Relaxed surfaces of NbCu2Li (I-4)

Miller indices refer to the conventional cell with roughly a = 4.5 Å, c = 23.2 Å. A slab's termination, or an adsorbate's site, needn't be the most stable one. Unless it was free, the lattice is the bulk crystal's, which may come from another functional.

A (001) slab (8 Cu, 4 Li and 4 Nb atoms), relaxed in r2SCAN:
16
Lattice="4.4623 0 0 0 4.4623 0 0 0 24.6536" pbc="T T F"
Li 1.136 0.973 7.323
Li 3.326 3.489 7.323
Cu 3.408 1.44 8.775
Cu 1.054 3.022 8.775
Cu 1.212 0.816 9.848
Cu 3.251 3.646 9.848
Nb 3.464 1.282 11.451
Nb 0.998 3.18 11.451
Nb 1.282 0.998 13.203
Nb 3.18 3.464 13.203
Cu 3.646 1.212 14.805
Cu 0.816 3.251 14.805
Cu 1.44 1.054 15.879
Cu 3.022 3.408 15.879
Li 3.489 1.136 17.331
Li 0.973 3.326 17.331

A (112) slab (32 Cu, 16 Li and 16 Nb atoms), relaxed in r2SCAN with the first 24 atoms held:
64
Lattice="6.3106 0 0 0 12.0474 0 0 0 26.7892" pbc="T T F"
Nb 6.113 10.818 11.165
Cu 1.323 6.196 11.281
Cu 3.376 1.431 11.586
Cu 4.988 6.08 11.706
Nb 1.543 8.774 12.003
Cu 6.09 1.297 12.079
Nb 4.768 8.67 12.386
Li 3.088 4.439 12.474
Li 0.067 4.342 12.833
Cu 1.759 11.997 12.822
Cu 2.903 6.84 13.131
Cu 4.552 11.864 13.309
Cu 0.252 6.745 13.48
Li 1.764 2.303 13.652
Li 4.547 2.268 13.782
Nb 0.198 10.01 14.143
Nb 2.957 9.992 14.21
Cu 4.478 5.369 14.326
Cu 0.22 0.605 14.631
Cu 1.833 5.254 14.751
Nb 4.698 7.948 15.049
Cu 2.935 0.471 15.124
Nb 1.612 7.844 15.431
Li 6.243 3.613 15.519
Li 4.885 2.361 7.442
Li 1.939 4.164 7.593
Cu 0.014 8.094 7.652
Nb 0.461 11.329 8.061
Cu 3.967 7.446 8.199
Cu 0.852 1.893 8.378
Nb 2.862 11.814 8.375
Cu 1.692 6.72 8.865
Nb 4.889 9.838 8.973
Li 5.879 5.498 9.088
Nb 1.877 9.292 9.07
Cu 3.113 2.264 9.249
Cu 5.117 0.757 9.629
Li 3.286 5.115 9.812
Cu 6.027 7.788 10.142
Cu 1.375 0.697 10.363
Cu 3.406 7.541 10.51
Li 5.035 3.119 10.602
Li 1.334 3.245 10.621
Nb 3.266 10.85 11.033
Cu 4.847 11.039 15.836
Li 3.311 3.553 16.073
Cu 6.077 6.021 16.092
Cu 1.405 11.093 16.394
Cu 3.453 6.041 16.505
Li 4.936 1.337 16.559
Li 1.427 1.54 17.219
Nb 6.175 9.163 17.247
Cu 1.372 4.659 17.271
Nb 3.291 8.825 17.291
Cu 3.427 11.637 17.735
Cu 5.286 4.408 17.775
Cu 5.913 11.593 18.126
Nb 1.318 7.142 18.199
Nb 4.994 6.986 18.437
Cu 3.187 5 18.755
Cu 1.688 10.209 18.804
Li 4.058 2.384 18.984
Cu 4.511 9.884 19.226
Li 0.603 4.506 19.735

A (101) slab (24 Cu, 12 Li and 12 Nb atoms), relaxed in r2SCAN with the first 18 atoms held:
48
Lattice="4.4623 0 0 -2.2311 11.839 0 0 0 27.8551" pbc="T T F"
Li 1.031 4.184 11.7
Li 3.168 5.955 11.772
Cu 0.779 7.293 12.14
Cu -1.422 8.374 12.374
Nb 0.951 9.949 12.507
Cu 3.296 1.41 12.946
Nb -1.231 11.618 13.112
Li 3.431 3.831 13.54
Cu 1.14 2.376 13.785
Li 1.295 5.503 14.129
Cu -0.779 6.881 14.283
Cu 1.422 7.973 14.466
Nb -0.951 9.485 14.925
Nb 1.231 11.259 14.98
Cu 3.322 2.082 15.316
Cu 1.166 0.875 15.739
Li 1.031 3.343 16.083
Li 3.168 5.114 16.155
Li 1.88 7.131 7.15
Cu -0.382 8.261 8.043
Cu 1.898 9.44 8.141
Nb -0.243 10.892 8.335
Nb 0.141 0.635 8.756
Cu 2.362 2.078 8.814
Li 2.581 4.637 8.929
Cu 0.274 3.259 9.367
Li 0.348 6.223 9.603
Cu 2.542 7.622 9.864
Cu 0.398 8.758 10.224
Nb -1.767 10.273 10.518
Nb 2.83 0.283 10.664
Cu 3.018 2.99 11.021
Cu 0.74 1.749 11.288
Cu 0.771 6.484 16.461
Cu 2.993 7.527 16.634
Nb 0.927 9.175 16.988
Cu 3.382 0.589 17.304
Nb -1.144 10.869 17.537
Li 3.604 3.016 18.129
Cu 1.37 1.6 18.332
Cu -0.677 6.003 18.417
Li 1.468 4.676 18.835
Cu 1.55 7.21 18.756
Nb -0.711 8.561 19.022
Nb 1.584 10.185 19.442
Cu 3.79 0.959 19.66
Cu -0.621 11.551 19.978
Li 1.54 2.112 20.806

A (100) slab (40 Cu, 20 Li and 20 Nb atoms), relaxed in r2SCAN with the first 32 atoms held:
80
Lattice="4.4623 0 0 0 23.2536 0 0 0 26.5486" pbc="T T F"
Cu 1.091 15.181 11.822
Cu 3.296 2.448 11.852
Li 3.431 4.937 11.98
Nb 1.231 12.503 11.994
Nb 3.182 22.377 12.043
Cu 3.683 8.073 12.134
Cu 1.422 9.179 12.108
Li 0.936 18.317 12.075
Li 1.295 6.69 12.243
Cu 3.01 19.699 12.183
Cu 0.809 20.806 12.209
Nb 1 0.877 12.323
Nb 3.511 10.75 12.274
Li 3.263 16.564 12.338
Cu 1.14 3.554 12.495
Cu 3.397 14.075 12.465
Cu 3.322 3.554 14.054
Cu 1.065 14.075 14.083
Nb 3.462 0.877 14.225
Li 1.2 16.564 14.211
Li 3.168 6.69 14.306
Nb 0.951 10.75 14.274
Cu 3.653 20.806 14.339
Cu 0.779 8.073 14.414
Cu 3.04 9.179 14.44
Cu 1.452 19.699 14.365
Li 3.526 18.317 14.474
Nb 1.28 22.377 14.505
Li 1.031 4.937 14.569
Nb 3.231 12.503 14.554
Cu 1.166 2.448 14.696
Cu 3.371 15.181 14.726
Li 2.064 4.794 7.276
Li 4.048 18.495 7.322
Cu 2.012 2.329 7.776
Nb 1.887 22.408 7.846
Nb 4.326 0.83 7.89
Cu 4.049 20.952 7.885
Cu 4.263 3.46 7.984
Cu 1.786 19.763 8.005
Li 0.659 16.391 9.495
Li 2.879 6.833 9.594
Cu 2.685 3.718 9.775
Cu 0.682 13.826 9.775
Nb 2.689 0.917 9.858
Li 0.577 5.093 9.861
Li 2.7 18.124 9.945
Cu 0.322 19.576 9.94
Cu 2.861 9.343 10.037
Nb 0.639 10.716 9.984
Cu 2.591 20.738 10.029
Nb 0.397 22.312 10.019
Cu 0.546 2.488 10.117
Cu 0.614 8.067 10.099
Nb 2.975 12.4 10.076
Cu 2.952 15.046 10.229
Cu 1.511 15.046 16.32
Cu 3.916 2.488 16.432
Cu 3.848 8.067 16.45
Cu 1.601 9.343 16.512
Nb 1.487 12.4 16.472
Cu 1.872 20.738 16.519
Nb 4.065 22.312 16.529
Nb 3.824 10.716 16.565
Li 1.762 18.124 16.604
Cu 4.14 19.576 16.609
Nb 1.774 0.917 16.691
Li 3.885 5.093 16.688
Cu 1.778 3.718 16.774
Cu 3.78 13.826 16.773
Li 1.583 6.833 16.954
Li 3.803 16.391 17.054
Cu 2.676 19.763 18.544
Cu 0.2 3.46 18.565
Nb 0.136 0.83 18.659
Cu 0.413 20.952 18.663
Nb 2.576 22.408 18.702
Cu 2.45 2.329 18.773
Li 0.414 18.495 19.227
Li 2.398 4.794 19.273

A (101) slab (24 Cu, 12 Li and 12 Nb atoms), relaxed in r2SCAN with the first 16 atoms held:
48
Lattice="4.4623 0 0 -2.2311 11.839 0 0 0 27.5598" pbc="T T F"
Cu 0.779 7.293 11.772
Cu -1.422 8.374 12.006
Nb 0.951 9.949 12.139
Cu 3.296 1.41 12.578
Nb -1.231 11.618 12.745
Li 3.431 3.831 13.173
Cu 1.14 2.376 13.418
Li 1.295 5.503 13.762
Cu -0.779 6.881 13.915
Cu 1.422 7.973 14.098
Nb -0.951 9.485 14.558
Nb 1.231 11.259 14.613
Cu 3.322 2.082 14.949
Cu 1.166 0.875 15.372
Li 1.031 3.343 15.716
Li 3.168 5.114 15.787
Cu 0.537 7.988 7.633
Cu -1.647 9.082 7.798
Li 3.302 4.577 8.027
Cu 2.888 1.93 8.166
Nb 0.652 10.574 8.23
Nb 0.646 0.485 8.3
Cu 0.794 3.05 8.981
Li 1.189 6.007 9.331
Cu -0.819 7.606 9.634
Cu 1.403 8.544 9.832
Nb -1.09 10.311 10.115
Nb 3.378 0.447 10.264
Cu 3.084 3.158 10.272
Cu 1.108 1.731 11.009
Li 0.893 4.141 11.323
Li 3.108 5.913 11.381
Cu 0.767 6.514 16.101
Cu 3.006 7.557 16.278
Nb 0.964 9.241 16.591
Cu 3.418 0.581 16.946
Nb -1.093 10.862 17.201
Li 3.6 3.023 17.782
Cu 1.366 1.589 17.941
Cu -0.688 6.058 18.099
Li 1.465 4.73 18.425
Cu 1.544 7.258 18.36
Nb -0.701 8.597 18.73
Nb 1.592 10.184 19.159
Cu 3.796 0.96 19.306
Cu -0.616 11.554 19.651
Li 1.546 2.136 20.39
Li 1.556 7.627 20.823

A (100) slab (40 Cu, 20 Li and 20 Nb atoms), relaxed in r2SCAN with the first 16 atoms held:
80
Lattice="4.4623 0 0 0 23.2536 0 0 0 24.3771" pbc="T T F"
Cu 3.322 3.554 11.852
Cu 1.065 14.075 11.882
Nb 3.462 0.877 12.024
Li 1.2 16.564 12.009
Li 3.168 6.69 12.104
Nb 0.951 10.75 12.073
Cu 3.653 20.806 12.138
Cu 0.779 8.073 12.213
Cu 3.04 9.179 12.239
Cu 1.452 19.699 12.164
Li 3.526 18.317 12.273
Nb 1.28 22.377 12.304
Li 1.031 4.937 12.368
Nb 3.231 12.503 12.353
Cu 1.166 2.448 12.495
Cu 3.371 15.181 12.525
Li 1.122 16.36 7.003
Li 3.159 6.887 7.359
Cu 0.866 13.819 7.416
Li 1.271 4.669 7.518
Cu 3.637 3.306 7.639
Nb 3.756 0.647 7.664
Nb 0.741 10.759 7.818
Nb 3.115 12.441 7.762
Li 3.454 18.125 7.759
Cu 3.632 20.682 7.79
Nb 1.275 22.285 7.812
Cu 1.445 2.121 7.9
Cu 2.981 9.391 7.896
Cu 0.79 8.115 7.983
Cu 3.205 15.076 8.035
Cu 1.411 19.645 7.957
Cu 1.01 15.301 9.366
Cu 3.249 2.271 9.746
Li 3.453 4.89 9.654
Nb 1.317 12.617 9.713
Nb 3.121 22.324 9.734
Li 0.878 18.225 9.883
Li 1.29 6.604 9.985
Cu 3.721 8.146 9.968
Cu 1.495 9.202 10.018
Cu 2.99 19.596 10.033
Nb 1.013 0.761 10.137
Nb 3.578 10.882 10.088
Li 3.201 16.503 10.139
Cu 0.779 20.807 10.054
Cu 1.086 3.446 10.197
Cu 3.476 14.051 10.256
Cu 3.218 2.424 14.121
Li 3.492 4.876 14.238
Nb 1.218 12.388 14.24
Cu 1.145 15.072 14.18
Cu 3.703 7.969 14.344
Cu 1.452 9.18 14.323
Nb 3.116 22.509 14.289
Li 0.941 18.231 14.393
Cu 2.973 19.772 14.409
Cu 0.736 20.829 14.359
Li 1.353 6.598 14.494
Nb 3.573 10.697 14.643
Cu 3.445 13.898 14.632
Nb 0.914 0.99 14.664
Li 3.241 16.517 14.723
Cu 1.221 3.674 15.011
Cu 3.488 3.449 16.342
Cu 0.82 8.018 16.42
Cu 1.441 19.742 16.394
Cu 0.786 13.748 16.477
Cu 3.712 21.018 16.481
Nb 3.579 0.814 16.615
Li 3.239 6.498 16.618
Cu 3.062 9.056 16.588
Nb 0.956 10.658 16.565
Nb 1.49 22.386 16.559
Nb 2.937 12.274 16.713
Cu 3.056 14.933 16.738
Li 0.961 16.295 16.859
Cu 1.365 2.193 16.962
Li 3.534 18.513 17.018
Li 1.109 4.733 17.374

A (111) slab (56 Cu, 28 Li and 28 Nb atoms), relaxed in r2SCAN with the first 43 atoms held:
112
Lattice="6.3106 0 0 -3.1553 23.4667 0 0 0 25.5581" pbc="T T F"
Cu 1.759 2.035 10.91
Nb 0.198 12.182 10.914
Nb 1.612 22.147 10.909
Nb 2.957 12.173 10.983
Cu 0.22 14.865 11.056
Cu 4.552 1.967 11.41
Li 1.764 4.477 11.428
Li -0.067 17.963 11.546
Li 4.547 4.459 11.561
Cu 2.935 14.797 11.561
Cu 4.478 7.605 11.698
Li 3.222 17.913 11.915
Cu -0.252 20.429 11.886
Cu 1.833 7.545 12.135
Nb 4.698 10.255 12.08
Cu 3.408 20.38 12.244
Nb 0.198 0.237 12.478
Nb 2.957 0.228 12.546
Nb 1.612 10.202 12.473
Cu -1.397 13.556 12.473
Cu 0.22 2.92 12.619
Cu 1.397 13.489 12.973
Li -1.392 15.998 12.991
Cu 2.935 2.851 13.125
Li -0.067 6.018 13.109
Li 1.392 15.98 13.125
Cu 1.323 19.126 13.261
Cu -0.252 8.484 13.449
Li 3.222 5.968 13.478
Nb 1.543 21.776 13.643
Cu -1.323 19.067 13.698
Cu 3.408 8.435 13.808
Cu 4.914 1.611 14.037
Nb 3.353 11.758 14.041
Nb -1.543 21.723 14.036
Nb -0.198 11.749 14.11
Cu 3.376 14.441 14.183
Cu 1.397 1.543 14.537
Li 4.919 4.052 14.555
Li 1.392 4.034 14.688
Cu -0.22 14.372 14.688
Li 3.088 17.539 14.673
Cu 1.323 7.18 14.824
Cu 4.997 2.452 7.9
Cu 3.151 8.902 7.85
Cu -1.385 20.525 7.893
Nb -2.056 22.997 7.874
Nb 3.65 12.304 7.963
Cu 3.774 15.085 8.02
Li 1.516 5.002 8.056
Li 4.823 5.204 8.149
Nb -0.144 12.593 8.067
Li 2.858 18.503 8.088
Li -0.424 17.913 8.187
Nb 0.978 22.488 8.197
Cu 1.348 2.503 8.282
Cu 0.902 8.206 8.576
Cu -0.126 15.209 8.62
Cu 2.797 20.833 8.888
Nb 1.685 10.814 8.957
Nb -1.317 10.341 9.068
Nb 3.193 0.897 9.249
Cu 4.869 7.772 9.192
Cu 1.927 13.993 9.288
Cu 0.304 20.198 9.407
Nb 6.126 0.846 9.495
Cu 3.393 3.516 9.457
Li 1.762 16.532 9.834
Cu -0.232 3.51 9.899
Li 2.884 6.549 9.916
Cu -1.728 13.904 9.932
Li -1.812 16.426 10.06
Cu -1.923 19.385 10.106
Nb -1.436 22.161 10.319
Li 0.091 6.328 10.36
Cu 2.88 9.001 10.368
Cu 1.96 19.328 10.675
Cu 0.233 8.839 10.765
Cu 2.913 20.012 14.94
Cu 5.005 6.965 15.098
Nb 1.663 9.812 15.262
Li 0.153 17.527 15.26
Cu 0.293 20.073 15.325
Nb 4.959 9.543 15.613
Cu 1.647 13.011 15.57
Nb 0.092 22.974 15.739
Nb 2.991 23.255 15.668
Cu 3.37 2.344 15.898
Li 1.87 15.419 16.014
Cu 5.922 2.3 16.23
Cu 4.116 13.51 16.232
Cu -1.79 18.824 16.271
Li 3.284 5.538 16.37
Cu 2.986 8.042 16.587
Nb -0.514 11.587 16.813
Li -1.864 16.078 16.828
Cu 2.143 18.613 16.813
Nb -1.839 21.414 16.874
Nb 2.956 11.136 16.968
Cu 1.645 0.941 17.147
Li 0.169 6.757 17.106
Cu 0.007 14.213 17.107
Nb 1.791 21.264 17.129
Cu 4.531 0.706 17.543
Li 1.448 3.432 17.514
Cu 0.794 9.301 17.573
Cu 0.028 19.316 17.687
Cu 2.25 13.661 17.804
Li 4.483 3.248 18.051
Cu 4.663 9.186 18.053
Li 0.868 16.775 18.242
Li 3.745 19.019 18.741

A (301) slab (56 Cu, 28 Li and 28 Nb atoms), relaxed in r2SCAN with the first 43 atoms held:
112
Lattice="4.4623 0 0 -2.2311 34.9517 0 0 0 25.3215" pbc="T T F"
Cu 3.296 2.391 10.608
Cu -1.422 32.435 10.652
Li 3.431 4.867 10.894
Nb 1 0.793 10.978
Cu 3.683 7.987 11.249
Cu 1.14 3.454 11.32
Li 1.295 6.6 11.269
Cu 1.422 9.092 11.293
Nb 1.231 12.417 11.392
Cu 1.091 15.1 11.391
Nb 3.511 10.65 11.559
Li 0.936 18.214 11.843
Cu 3.397 13.955 11.962
Li 3.263 16.447 11.994
Cu 3.01 19.586 12.04
Cu 0.809 20.689 12.136
Nb -1.28 22.268 12.071
Cu -1.166 25.597 12.093
Li -1.031 28.073 12.379
Nb 1 23.999 12.462
Cu -0.779 31.193 12.733
Cu 1.14 26.66 12.805
Li 1.295 29.806 12.753
Cu 1.422 32.299 12.778
Nb 3.462 0.672 12.876
Cu 3.322 3.355 12.876
Nb -0.951 33.856 13.044
Li 3.168 6.468 13.328
Cu 1.166 2.21 13.447
Li 1.031 4.702 13.478
Cu 0.779 7.841 13.524
Cu 3.04 8.943 13.621
Nb 0.951 10.522 13.555
Cu 1.065 13.852 13.577
Nb 3.231 12.254 13.947
Li 1.2 16.328 13.863
Li -0.936 18.06 14.238
Cu 1.452 19.447 14.218
Cu 3.371 14.915 14.289
Cu -0.809 20.553 14.262
Nb -1 23.878 14.361
Cu -1.14 26.561 14.36
Nb 1.28 22.11 14.528
Li 0.486 18.898 7.153
Li -1.161 28.24 7.42
Nb 2.731 22.691 7.728
Cu -1.448 25.7 7.652
Cu 2.689 20.078 7.82
Cu 0.486 21.315 7.797
Nb 0.8 24.315 7.907
Li 1.191 29.973 8.215
Cu 0.926 26.937 8.34
Cu 1.394 32.537 8.447
Nb 3.621 0.849 8.526
Cu 3.465 3.522 8.532
Li 3.119 6.914 8.468
Cu -0.826 31.491 8.487
Nb -0.957 34.16 8.636
Li 1.131 4.863 8.778
Cu 1.295 2.313 8.876
Cu 0.767 8.073 9.232
Cu 2.999 9.367 9.248
Cu 0.857 13.881 9.246
Li 1.087 16.493 9.196
Nb 0.773 10.734 9.259
Nb 3.088 12.404 9.497
Li -1.118 18.281 9.713
Cu -1.237 26.964 9.727
Cu 3.183 15.068 9.833
Cu 1.26 19.782 9.758
Nb -1.001 24.242 9.832
Cu -0.928 20.887 9.903
Nb 1.212 22.516 10.119
Li -1.335 29.889 10.322
Cu 1.168 25.683 10.46
Li 0.974 28.166 10.516
Nb 0.94 34.016 10.52
Cu 0.774 31.263 10.589
Cu 1.204 25.341 14.846
Li -1.366 29.531 14.791
Cu 0.657 31.038 14.948
Cu 3.309 2.107 15.032
Cu -1.587 32.099 14.963
Li 0.946 27.903 15.097
Nb 0.795 33.779 15.108
Nb 1 0.566 15.448
Li 3.55 4.613 15.55
Cu 3.766 7.704 15.551
Cu 1.513 8.971 15.691
Nb 3.732 10.342 15.847
Nb 1.391 12.034 15.824
Cu 1.259 14.715 15.828
Cu 1.285 3.202 15.956
Li 1.45 6.43 16.045
Cu -0.846 13.435 16.266
Cu 3.015 19.329 16.294
Li 0.96 17.871 16.455
Cu 0.79 20.429 16.472
Nb -1.355 21.968 16.473
Li 3.338 15.968 16.711
Cu -1.428 25.062 16.664
Nb 0.722 23.56 16.753
Cu -0.897 30.775 16.902
Cu 0.844 26.209 17.045
Li -1.269 27.57 17.129
Cu 1.369 32.05 17.119
Cu 3.65 2.733 17.329
Nb -0.884 33.386 17.254
Nb 3.677 0.099 17.421
Li 1.207 29.565 17.635
Cu 1.464 1.522 17.807
Li 1.388 4.031 18.327

A (110) slab (32 Cu, 16 Li and 16 Nb atoms), relaxed in r2SCAN with the first 26 atoms held:
64
Lattice="6.3106 0 0 -3.1553 11.6268 0 0 0 26.331" pbc="T T F"
Nb -0.198 0.877 10.835
Nb 3.353 0.877 10.766
Li 0.067 6.69 10.987
Cu 0.252 9.179 10.981
Cu -0.22 3.554 11.055
Cu 1.759 2.448 12.126
Cu -1.833 8.073 12.158
Nb -1.612 10.75 12.18
Li 1.764 4.937 12.311
Li 4.547 4.937 12.445
Cu 4.552 2.448 12.63
Cu 1.833 8.073 12.599
Nb 1.612 10.75 12.576
Cu 0.22 3.554 13.701
Li -0.067 6.69 13.77
Cu -0.252 9.179 13.775
Nb 0.198 0.877 13.921
Nb 2.957 0.877 13.99
Li 3.222 6.69 14.142
Cu 3.408 9.179 14.137
Cu 2.935 3.554 14.211
Cu 4.914 2.448 15.281
Cu 1.323 8.073 15.313
Nb 1.543 10.75 15.335
Li 4.919 4.937 15.466
Li 1.392 4.937 15.601
Li 0.016 6.796 7.142
Cu 0.623 3.266 7.494
Cu -0.174 9.508 7.491
Li 3.072 6.468 7.582
Nb 0.347 0.52 7.811
Nb 2.985 0.795 7.873
Cu 3.242 9.061 7.933
Cu 3.043 3.522 8.052
Cu 5.058 2.38 8.864
Li -1.249 4.911 9.012
Cu 1.244 8.045 8.969
Nb 1.572 10.8 8.98
Cu -1.231 7.887 9.163
Li 1.423 4.909 9.345
Nb -1.522 10.505 9.37
Cu 1.455 2.398 9.547
Cu 3.516 3.517 10.525
Li 3.153 6.732 10.454
Cu 2.84 9.209 10.646
Cu -1.237 8.033 15.74
Nb -1.518 10.721 15.701
Cu 1.51 2.449 15.782
Cu 2.951 9.12 16.771
Li 3.178 6.57 16.918
Cu 3.41 3.547 16.986
Nb -0.119 1.03 17.125
Nb 3.357 0.666 17.262
Cu 0.284 9.282 17.314
Cu -0.218 3.637 17.366
Li 0.237 6.771 17.366
Cu -1.731 8.181 18.28
Cu 1.742 2.3 18.418
Nb -1.9 10.866 18.387
Cu 2.108 8.09 18.709
Nb 1.785 10.837 18.714
Cu 4.532 2.33 18.804
Li 1.674 4.816 18.824
Li 4.635 5.155 18.88

A (111) slab (56 Cu, 28 Li and 28 Nb atoms), relaxed in r2SCAN with the first 43 atoms held:
112
Lattice="6.3106 0 0 -3.1553 23.4667 0 0 0 25.6503" pbc="T T F"
Cu -1.759 13.913 10.871
Li 1.764 16.422 10.889
Cu -0.22 3.275 11.022
Li 3.088 6.442 11.007
Li -1.764 16.404 11.022
Cu -1.833 19.55 11.158
Cu 2.903 8.908 11.346
Li 0.067 6.392 11.375
Nb -1.612 22.201 11.541
Cu 1.833 19.491 11.595
Cu 0.252 8.859 11.705
Cu 1.759 2.035 11.934
Nb 0.198 12.182 11.938
Nb 1.612 22.147 11.933
Nb 2.957 12.173 12.007
Cu 0.22 14.865 12.08
Cu 4.552 1.967 12.434
Li 1.764 4.477 12.452
Li 4.547 4.459 12.585
Cu 2.935 14.797 12.585
Li -0.067 17.963 12.57
Cu 4.478 7.605 12.722
Li 3.222 17.913 12.939
Cu -0.252 20.429 12.91
Nb 4.698 10.255 13.104
Cu 1.833 7.545 13.159
Cu 3.408 20.38 13.268
Nb 0.198 0.237 13.502
Nb 1.612 10.202 13.497
Cu -1.397 13.556 13.497
Nb 2.957 0.228 13.57
Cu 0.22 2.92 13.643
Cu 1.397 13.489 13.997
Li -1.392 15.998 14.015
Cu 2.935 2.851 14.149
Li -0.067 6.018 14.133
Li 1.392 15.98 14.149
Cu 1.323 19.126 14.285
Li 3.222 5.968 14.502
Cu -0.252 8.484 14.473
Cu -1.323 19.067 14.722
Nb 1.543 21.776 14.667
Cu 3.408 8.435 14.832
Cu 0.509 3.911 7.675
Li -0.076 6.933 7.696
Li -1.309 16.9 7.727
Li 1.729 16.659 7.794
Li 2.969 6.565 8.036
Cu 1.572 14.18 8.031
Cu 3 3.629 8.175
Cu 1.114 19.929 8.243
Cu -0.237 9.631 8.34
Nb 1.388 22.664 8.576
Cu 3.25 9.148 8.672
Cu -1.372 20.024 8.655
Cu 5.11 2.485 8.825
Nb 3.346 12.262 8.822
Cu 3.679 15.013 8.906
Nb -1.218 22.692 8.911
Nb -0.291 12.542 9.055
Cu 1.323 2.301 9.263
Li 5.006 4.99 9.314
Li 3.009 18.5 9.41
Cu -0.135 15.234 9.472
Li 1.423 4.858 9.626
Cu 1.227 8.029 9.588
Li 0.026 18.206 9.797
Cu 2.909 20.971 9.794
Cu 5.011 7.873 9.878
Nb 1.582 10.772 9.915
Nb 6.078 0.474 10.258
Nb 3.308 0.878 10.286
Nb 4.744 10.503 10.281
Cu 0.243 20.73 10.268
Cu 1.866 13.938 10.411
Cu 3.457 3.454 10.561
Cu 4.884 1.587 15.018
Nb -1.43 21.71 15.034
Nb -0.195 11.779 15.123
Nb 3.148 11.83 15.106
Cu 3.351 14.544 15.274
Li 4.955 4.023 15.549
Cu 1.187 1.709 15.563
Li 1.31 4.195 15.737
Cu -0.311 14.422 15.726
Li 3.155 17.469 15.694
Cu 2.986 20.064 15.945
Cu 1.283 6.951 16.086
Li 0.075 17.391 16.08
Cu 5.087 7.046 16.295
Nb 1.507 9.556 16.261
Cu 0.418 19.811 16.368
Nb 4.733 9.778 16.541
Cu 1.635 13.231 16.625
Nb 3.344 0.179 16.685
Cu 3.155 2.764 16.651
Nb 3.057 23.177 16.658
Cu 4.42 13.096 17.002
Cu 5.453 2.179 17.341
Cu -1.71 18.938 17.268
Li 1.601 15.569 17.449
Li 3.29 5.396 17.474
Cu 3.109 7.984 17.504
Li -1.762 15.74 17.5
Cu 2.127 18.578 17.612
Nb -1.04 21.608 17.637
Nb 2.875 11.051 17.847
Nb 0.091 11.287 17.796
Nb 1.66 21.569 17.825
Cu 1.431 1.411 17.995
Li 0.056 5.626 17.992
Cu 0.093 8.34 17.958
